Relaxed crystal structures

Ca2MgSi2O7 (P-421m), relaxed in r2SCAN:
{"group": "P-42_1m", "cell": {"a": 7.821, "c": 4.984}, "sites": [["Ca", "4e", 0.168, 0.668, 0.4954], ["Mg", "2a", 0, 0, 0], ["Si", "4e", 0.3591, 0.8591, 0.0689], ["O", "2c", 0, 0.5, 0.8142], ["O", "4e", 0.3583, 0.8583, 0.7476], ["O", "8f", 0.082, 0.1847, 0.7813]]}

Ca2MgGe2O7 (P-421m), relaxed in r2SCAN:
{"group": "P-42_1m", "cell": {"a": 7.982, "c": 5.144}, "sites": [["Ca", "4e", 0.1664, 0.6664, 0.4896], ["Mg", "2a", 0, 0, 0], ["Ge", "4e", 0.3554, 0.8554, 0.0594], ["O", "2c", 0, 0.5, 0.7954], ["O", "4e", 0.3605, 0.8605, 0.7246], ["O", "8f", 0.0864, 0.1727, 0.7776]]}

Sr2MgGe2O7 (P-421m), relaxed in r2SCAN:
{"group": "P-42_1m", "cell": {"a": 8.175, "c": 5.318}, "sites": [["Sr", "4e", 0.1652, 0.6652, 0.4917], ["Mg", "2a", 0, 0, 0], ["Ge", "4e", 0.3572, 0.8572, 0.0505], ["O", "2c", 0, 0.5, 0.8168], ["O", "4e", 0.3616, 0.8616, 0.7261], ["O", "8f", 0.0816, 0.1783, 0.7949]]}

La2MgGa2O7 (P-421m), relaxed in r2SCAN:
{"group": "P-42_1m", "cell": {"a": 8.063, "c": 5.303}, "sites": [["La", "4e", 0.168, 0.668, 0.4912], ["Mg", "2a", 0, 0, 0], ["Ga", "4e", 0.3554, 0.8554, 0.0487], ["O", "2c", 0, 0.5, 0.7975], ["O", "4e", 0.3632, 0.8632, 0.7067], ["O", "8f", 0.0859, 0.1672, 0.7751]]}

MgIn2Ga2O7 (P63mc), relaxed in r2SCAN:
{"group": "P6_3mc", "cell": {"a": 3.328, "c": 28.937}, "sites": [["In", "2b", "1/3", "2/3", 0.1459], ["In", "2b", "1/3", "2/3", 0.3535], ["Mg", "2b", "1/3", "2/3", 0.541], ["Ga", "2a", 0, 0, 0.2499], ["Ga", "2b", "1/3", "2/3", 0.9576], ["O", "2b", "1/3", "2/3", 0.0248], ["O", "2b", "1/3", "2/3", 0.4594], ["O", "2b", "1/3", "2/3", 0.6095], ["O", "2a", 0, 0, 0.183], ["O", "2b", "1/3", "2/3", 0.2514], ["O", "2a", 0, 0, 0.3182], ["O", "2b", "1/3", "2/3", 0.8908]]}

K2MgAs2O7 (P-421m), relaxed in r2SCAN:
{"group": "P-42_1m", "cell": {"a": 8.258, "c": 5.731}, "sites": [["K", "4e", 0.1635, 0.6635, 0.489], ["Mg", "2a", 0, 0, 0], ["As", "4e", 0.3593, 0.8593, 0.0447], ["O", "2c", 0, 0.5, 0.8378], ["O", "4e", 0.3609, 0.8609, 0.7572], ["O", "8f", 0.0794, 0.1875, 0.8251]]}

Pb2MgGe2O7 (P-421m), relaxed in r2SCAN:
{"group": "P-42_1m", "cell": {"a": 8.25, "c": 5.4}, "sites": [["Pb", "4e", 0.1752, 0.6752, 0.4891], ["Mg", "2a", 0, 0, 0], ["Ge", "4e", 0.3543, 0.8543, 0.0436], ["O", "2c", 0, 0.5, 0.8615], ["O", "4e", 0.3438, 0.8438, 0.7243], ["O", "8f", 0.0884, 0.1764, 0.8]]}

Sr2MgGe2O7 (P-421m), relaxed in PBEsol:
{"group": "P-42_1m", "cell": {"a": 8.163, "c": 5.302}, "sites": [["Sr", "4e", 0.1653, 0.6653, 0.4912], ["Mg", "2a", 0, 0, 0], ["Ge", "4e", 0.3569, 0.8569, 0.0511], ["O", "2c", 0, 0.5, 0.8118], ["O", "4e", 0.3616, 0.8616, 0.7242], ["O", "8f", 0.082, 0.1774, 0.7911]]}
